Relaxed point defects in MoS2 (P63/mmc)

Each is one defect in a periodic cell, named by the atoms that it adds and removes. Nearby atoms may have rearranged, and its site needn't be the most stable one. Unless it was free, the lattice is the bulk crystal's, which may come from another functional.

One interstitial Be atom (BeMo38S76, charge +2), relaxed in r2SCAN+rVV10:
115
Lattice="-11.1057 -8.2438 0 1.5865 -13.7397 0 -3.173 -5.4959 12.4349" pbc="T T T"
Be -7.935 -6.417 0.512
S -7.96 -21.086 1.509
S -9.547 -18.312 1.528
S -6.35 -18.297 1.508
S -7.946 -15.571 1.539
S -4.751 -15.57 1.54
S -1.58 -15.568 1.54
S -9.526 -12.835 1.54
S -6.348 -12.842 1.54
S -3.177 -12.829 1.541
S -0.016 -12.821 1.54
S -11.11 -10.091 1.54
S -7.937 -10.108 1.529
S -4.763 -10.096 1.54
S -1.602 -10.076 1.54
S -6.326 -7.348 1.509
S -3.168 -7.328 1.54
S -0.009 -7.327 1.54
S -4.74 -4.571 1.528
S -1.584 -4.583 1.54
Mo -6.349 -20.156 3.112
Mo -9.53 -20.135 3.085
Mo -7.957 -17.412 3.085
Mo -4.741 -17.411 3.085
Mo -9.526 -14.661 3.099
Mo -6.348 -14.672 3.096
Mo -3.17 -14.657 3.099
Mo 0.006 -14.653 3.097
Mo -11.107 -11.914 3.099
Mo -7.936 -11.922 3.094
Mo -4.764 -11.92 3.099
Mo -1.596 -11.907 3.099
Mo -9.509 -9.18 3.086
Mo -6.364 -9.182 3.085
Mo -3.187 -9.16 3.096
Mo -0.012 -9.159 3.094
Mo -4.756 -6.395 3.085
Mo -1.589 -6.412 3.099
Mo -3.168 -3.663 3.095
S -7.94 -21.074 4.64
S -6.349 -18.32 4.639
S -6.346 -7.336 4.639
S -9.529 -18.321 4.653
S -3.171 -18.321 4.653
S -11.113 -15.576 4.657
S -7.94 -15.587 4.651
S -4.756 -15.585 4.651
S -1.581 -15.572 4.655
S -9.522 -12.833 4.658
S -6.351 -12.84 4.654
S -3.177 -12.829 4.659
S 0 -12.818 4.65
S -11.099 -10.079 4.652
S -7.936 -10.088 4.653
S -4.774 -10.084 4.65
S -1.6 -10.075 4.654
S -3.184 -7.325 4.651
S -1.588 -4.582 4.658
S -11.098 -22.894 7.775
S -9.516 -20.146 7.77
S -6.345 -20.149 7.766
S -11.103 -17.396 7.77
S -7.929 -17.4 7.768
S -4.756 -17.403 7.767
S -1.584 -17.406 7.774
S -12.694 -14.652 7.774
S -9.512 -14.651 7.774
S -6.34 -14.655 7.77
S -3.165 -14.656 7.77
S -11.103 -11.906 7.812
S -7.929 -11.911 7.774
S -4.755 -11.909 7.767
S -1.582 -11.903 7.767
S -9.52 -9.155 7.775
S -6.348 -9.161 7.769
S -3.174 -9.158 7.767
S -4.76 -6.412 7.769
Mo -9.517 -23.788 9.343
Mo -11.104 -21.06 9.328
Mo -7.929 -21.061 9.328
Mo -12.692 -18.315 9.323
Mo -9.517 -18.315 9.325
Mo -6.344 -18.319 9.323
Mo -3.176 -18.32 9.327
Mo -11.104 -15.567 9.328
Mo -7.926 -15.574 9.328
Mo -4.754 -15.573 9.325
Mo -1.581 -15.572 9.328
Mo -12.713 -12.836 9.342
Mo -9.494 -12.836 9.343
Mo -6.338 -12.825 9.328
Mo -3.168 -12.822 9.324
Mo -7.933 -10.077 9.328
Mo -4.759 -10.078 9.323
Mo -6.347 -7.328 9.324
Mo -3.176 -7.331 9.327
S -11.113 -22.881 10.888
S -7.919 -22.882 10.888
S -12.691 -20.143 10.881
S -9.516 -20.142 10.883
S -6.342 -20.146 10.881
S -11.104 -17.401 10.881
S -7.926 -17.405 10.881
S -4.761 -17.402 10.881
S -1.602 -17.401 10.888
S -12.699 -14.671 10.888
S -9.508 -14.67 10.889
S -6.336 -14.657 10.883
S -3.169 -14.653 10.881
S -11.104 -11.906 10.88
S -7.91 -11.906 10.889
S -4.751 -11.907 10.881
S -6.343 -9.159 10.881
S -3.175 -9.162 10.88
S -4.764 -6.414 10.883

One interstitial Be atom (BeMo38S76, atomic moments summing to 1.6 μB), loosely relaxed in r2SCAN+rVV10:
115
Lattice="-11.1057 -8.2438 0 1.5865 -13.7397 0 -3.173 -5.4959 12.4349" pbc="T T T"
Be -7.941 -6.42 0.534
S -7.964 -21.089 1.497
S -9.558 -18.31 1.542
S -6.359 -18.307 1.482
S -7.952 -15.575 1.547
S -4.763 -15.576 1.548
S -7.942 -10.117 1.526
S -6.333 -7.349 1.499
S -4.744 -4.572 1.538
S -1.595 -15.578 1.553
S -9.526 -12.841 1.554
S -6.352 -12.846 1.55
S -3.187 -12.838 1.554
S -0.024 -12.833 1.551
S -11.116 -10.095 1.554
S -4.775 -10.1 1.554
S -1.609 -10.084 1.554
S -3.17 -7.33 1.554
S -0.011 -7.33 1.557
S -1.588 -4.586 1.557
Mo -6.359 -20.173 3.126
Mo -9.546 -20.136 3.096
Mo -7.972 -17.409 3.103
Mo -4.745 -17.42 3.096
Mo -9.526 -14.664 3.114
Mo -6.358 -14.673 3.107
Mo -3.184 -14.665 3.111
Mo -0.014 -14.665 3.106
Mo -11.105 -11.925 3.112
Mo -7.938 -11.921 3.107
Mo -4.772 -11.923 3.111
Mo -1.604 -11.918 3.111
Mo -9.503 -9.186 3.093
Mo -6.384 -9.192 3.099
Mo -3.194 -9.162 3.107
Mo -0.021 -9.163 3.109
Mo -4.761 -6.394 3.097
Mo -1.593 -6.417 3.115
Mo -3.176 -3.673 3.11
S -6.359 -18.333 4.649
S -7.95 -21.079 4.651
S -9.538 -18.328 4.661
S -3.179 -18.326 4.666
S -11.114 -15.58 4.671
S -7.944 -15.592 4.668
S -4.767 -15.594 4.662
S -1.594 -15.579 4.667
S -9.521 -12.834 4.673
S -6.355 -12.844 4.667
S -3.187 -12.837 4.669
S -0.006 -12.829 4.659
S -11.103 -10.079 4.657
S -7.945 -10.091 4.667
S -4.787 -10.087 4.659
S -1.608 -10.084 4.664
S -6.351 -7.339 4.654
S -3.191 -7.328 4.661
S -1.592 -4.584 4.67
S -11.096 -22.894 7.761
S -6.345 -20.152 7.753
S -9.514 -20.148 7.756
S -11.103 -17.396 7.756
S -7.928 -17.403 7.754
S -4.756 -17.405 7.753
S -1.582 -17.406 7.759
S -12.695 -14.653 7.757
S -9.511 -14.651 7.761
S -6.341 -14.656 7.756
S -3.166 -14.656 7.754
S -11.102 -11.905 7.784
S -7.932 -11.912 7.76
S -4.756 -11.91 7.752
S -1.58 -11.904 7.754
S -9.52 -9.158 7.76
S -6.348 -9.162 7.754
S -3.172 -9.16 7.754
S -4.76 -6.414 7.756
Mo -9.515 -23.794 9.325
Mo -11.1 -21.061 9.313
Mo -7.928 -21.063 9.314
Mo -12.689 -18.317 9.309
Mo -9.515 -18.318 9.311
Mo -6.342 -18.321 9.309
Mo -3.172 -18.322 9.311
Mo -11.104 -15.566 9.314
Mo -7.926 -15.574 9.313
Mo -4.754 -15.571 9.309
Mo -1.581 -15.568 9.313
Mo -12.704 -12.836 9.322
Mo -9.5 -12.833 9.325
Mo -6.338 -12.825 9.312
Mo -3.166 -12.823 9.309
Mo -7.93 -10.076 9.314
Mo -4.758 -10.078 9.309
Mo -6.345 -7.329 9.311
Mo -3.174 -7.331 9.312
S -11.109 -22.884 10.874
S -7.921 -22.887 10.875
S -12.688 -20.146 10.866
S -9.515 -20.144 10.871
S -6.342 -20.147 10.869
S -11.104 -17.4 10.865
S -7.926 -17.406 10.868
S -4.758 -17.403 10.865
S -1.597 -17.403 10.87
S -12.699 -14.669 10.876
S -9.509 -14.667 10.875
S -6.337 -14.658 10.868
S -3.17 -14.654 10.866
S -11.102 -11.908 10.875
S -7.915 -11.906 10.874
S -4.751 -11.909 10.867
S -6.342 -9.16 10.866
S -3.173 -9.163 10.865
S -4.762 -6.414 10.867

One interstitial Be atom (BeMo38S76, charge +1, atomic moments summing to 0.8 μB), loosely relaxed in r2SCAN+rVV10:
115
Lattice="-11.1057 -8.2438 0 1.5865 -13.7397 0 -3.173 -5.4959 12.4349" pbc="T T T"
Be -7.94 -6.425 0.523
S -7.961 -21.092 1.496
S -9.551 -18.319 1.522
S -6.354 -18.299 1.497
S -7.948 -15.58 1.54
S -4.756 -15.579 1.54
S -1.584 -15.573 1.538
S -9.529 -12.84 1.537
S -6.35 -12.842 1.534
S -3.179 -12.833 1.538
S -0.013 -12.825 1.541
S -11.111 -10.092 1.54
S -7.939 -10.115 1.524
S -4.766 -10.095 1.537
S -1.603 -10.082 1.538
S -6.331 -7.355 1.499
S -3.176 -7.331 1.54
S -0.013 -7.333 1.537
S -4.743 -4.578 1.522
S -1.589 -4.587 1.537
Mo -9.533 -20.13 3.09
Mo -6.353 -20.145 3.116
Mo -7.965 -17.424 3.086
Mo -4.741 -17.422 3.085
Mo -9.529 -14.665 3.096
Mo -6.351 -14.669 3.092
Mo -3.171 -14.662 3.095
Mo 0.003 -14.658 3.094
Mo -11.11 -11.918 3.096
Mo -7.938 -11.928 3.092
Mo -4.766 -11.919 3.095
Mo -1.597 -11.911 3.096
Mo -9.502 -9.191 3.088
Mo -6.37 -9.195 3.088
Mo -3.187 -9.165 3.093
Mo -0.014 -9.163 3.093
Mo -4.759 -6.393 3.088
Mo -1.592 -6.414 3.096
Mo -3.175 -3.667 3.092
S -7.941 -21.08 4.645
S -6.352 -18.319 4.647
S -7.942 -15.591 4.646
S -4.762 -15.59 4.645
S -11.103 -10.085 4.65
S -6.353 -7.34 4.642
S -3.187 -7.331 4.65
S -9.535 -18.324 4.656
S -3.173 -18.324 4.655
S -11.117 -15.581 4.655
S -1.585 -15.577 4.652
S -9.525 -12.838 4.655
S -6.352 -12.842 4.653
S -3.18 -12.834 4.656
S -0.004 -12.824 4.65
S -7.939 -10.098 4.653
S -4.774 -10.088 4.651
S -1.601 -10.081 4.652
S -1.593 -4.586 4.655
S -11.1 -22.891 7.772
S -9.515 -20.144 7.768
S -6.343 -20.146 7.766
S -11.102 -17.397 7.769
S -7.928 -17.399 7.767
S -4.755 -17.401 7.767
S -1.584 -17.402 7.772
S -12.691 -14.652 7.772
S -9.512 -14.652 7.772
S -6.34 -14.653 7.768
S -3.167 -14.653 7.769
S -11.103 -11.904 7.795
S -7.927 -11.907 7.771
S -4.755 -11.905 7.768
S -1.583 -11.902 7.767
S -9.518 -9.152 7.772
S -6.345 -9.157 7.769
S -3.171 -9.155 7.768
S -4.759 -6.409 7.767
Mo -9.517 -23.795 9.336
Mo -11.104 -21.059 9.327
Mo -7.929 -21.058 9.328
Mo -12.69 -18.316 9.325
Mo -9.516 -18.314 9.326
Mo -6.343 -18.318 9.325
Mo -3.174 -18.321 9.328
Mo -11.103 -15.568 9.328
Mo -7.925 -15.572 9.328
Mo -4.755 -15.571 9.326
Mo -1.582 -15.569 9.328
Mo -12.706 -12.831 9.337
Mo -9.501 -12.831 9.337
Mo -6.339 -12.825 9.328
Mo -3.169 -12.822 9.325
Mo -7.931 -10.074 9.327
Mo -4.759 -10.075 9.325
Mo -6.346 -7.325 9.326
Mo -3.176 -7.326 9.328
S -11.111 -22.883 10.889
S -7.921 -22.884 10.888
S -12.69 -20.144 10.884
S -9.515 -20.142 10.885
S -6.341 -20.144 10.885
S -11.102 -17.401 10.883
S -7.926 -17.402 10.884
S -4.758 -17.4 10.883
S -1.597 -17.397 10.889
S -12.693 -14.665 10.888
S -9.51 -14.665 10.889
S -6.338 -14.654 10.885
S -3.17 -14.651 10.883
S -11.103 -11.904 10.877
S -7.914 -11.902 10.888
S -4.752 -11.905 10.883
S -6.342 -9.156 10.883
S -3.172 -9.158 10.882
S -4.761 -6.411 10.886

One interstitial Be atom (BeMo18S36, charge +1, atomic moments summing to 0.9 μB), loosely relaxed in HSE06:
55
Lattice="9.5191 0 0 4.7596 8.2438 0 0 0 12.4349" pbc="T T T"
Be 3.163 1.821 0.563
S 1.575 0.871 1.536
S 4.764 0.867 1.536
S 3.169 3.697 1.511
S 7.927 0.899 1.579
S 6.348 3.635 1.562
S 9.508 3.638 1.558
S 7.929 6.343 1.553
S 4.758 6.391 1.568
S 11.101 6.387 1.568
Mo 6.334 1.819 3.093
Mo 9.515 1.822 3.091
Mo 3.164 1.884 3.128
Mo 7.923 4.531 3.093
Mo 4.766 4.556 3.088
Mo 11.087 4.55 3.089
Mo 6.362 7.24 3.096
Mo 9.485 7.245 3.096
Mo 12.684 7.296 3.095
S 1.6 0.875 4.611
S 4.736 0.876 4.614
S 7.929 0.898 4.622
S 6.334 3.63 4.631
S 9.521 3.632 4.631
S 3.172 3.68 4.642
S 4.76 6.384 4.63
S 7.93 6.357 4.637
S 11.095 6.38 4.625
S 3.179 1.821 7.847
S 6.35 1.816 7.813
S 9.527 1.816 7.814
S 4.76 4.569 7.813
S 7.939 4.569 7.811
S 11.117 4.571 7.813
S 6.35 7.321 7.813
S 9.53 7.32 7.813
S 12.698 7.316 7.812
Mo 7.942 0.909 9.346
Mo 6.354 3.655 9.341
Mo 9.532 3.655 9.342
Mo 4.77 6.404 9.345
Mo 7.943 6.406 9.342
Mo 11.116 6.404 9.345
Mo 1.581 0.899 9.359
Mo 4.786 0.897 9.359
Mo 3.182 3.677 9.359
S 3.179 1.822 10.88
S 6.364 1.823 10.877
S 9.514 1.823 10.877
S 4.775 4.578 10.877
S 7.939 4.567 10.869
S 11.102 4.579 10.879
S 6.35 7.304 10.877
S 9.528 7.303 10.879
S 12.699 7.316 10.876

One interstitial Be atom (BeMo18S36, atomic moments summing to 1.8 μB), loosely relaxed in HSE06:
55
Lattice="9.5191 0 0 4.7596 8.2438 0 0 0 12.4349" pbc="T T T"
Be 3.154 1.838 0.57
S 1.562 0.894 1.527
S 4.751 0.895 1.527
S 3.164 3.687 1.517
S 6.352 3.665 1.544
S 9.508 3.677 1.535
S 7.938 6.37 1.548
S 7.922 0.911 1.576
S 4.754 6.402 1.569
S 11.09 6.398 1.56
Mo 3.155 1.874 3.129
Mo 6.334 1.858 3.08
Mo 9.49 1.888 3.08
Mo 4.775 4.565 3.083
Mo 7.933 4.562 3.086
Mo 11.072 4.576 3.087
Mo 6.366 7.235 3.093
Mo 9.498 7.259 3.096
Mo 12.664 7.294 3.086
S 1.566 0.889 4.601
S 4.746 0.896 4.609
S 7.923 0.914 4.602
S 3.165 3.687 4.63
S 6.34 3.655 4.628
S 9.515 3.667 4.636
S 4.752 6.395 4.615
S 7.936 6.373 4.635
S 11.091 6.392 4.625
S 3.183 1.841 7.846
S 6.351 1.835 7.813
S 9.53 1.836 7.812
S 4.764 4.588 7.812
S 7.943 4.59 7.809
S 11.12 4.591 7.81
S 6.353 7.342 7.812
S 9.534 7.342 7.812
S 12.701 7.338 7.81
Mo 7.945 0.929 9.347
Mo 6.358 3.674 9.341
Mo 9.534 3.674 9.341
Mo 4.773 6.424 9.344
Mo 7.947 6.427 9.341
Mo 11.118 6.424 9.345
Mo 1.582 0.92 9.359
Mo 4.788 0.916 9.36
Mo 3.183 3.697 9.36
S 3.18 1.844 10.892
S 6.365 1.844 10.88
S 9.518 1.846 10.88
S 4.779 4.597 10.879
S 7.944 4.589 10.869
S 11.105 4.597 10.881
S 6.352 7.325 10.877
S 9.532 7.322 10.882
S 12.702 7.337 10.878
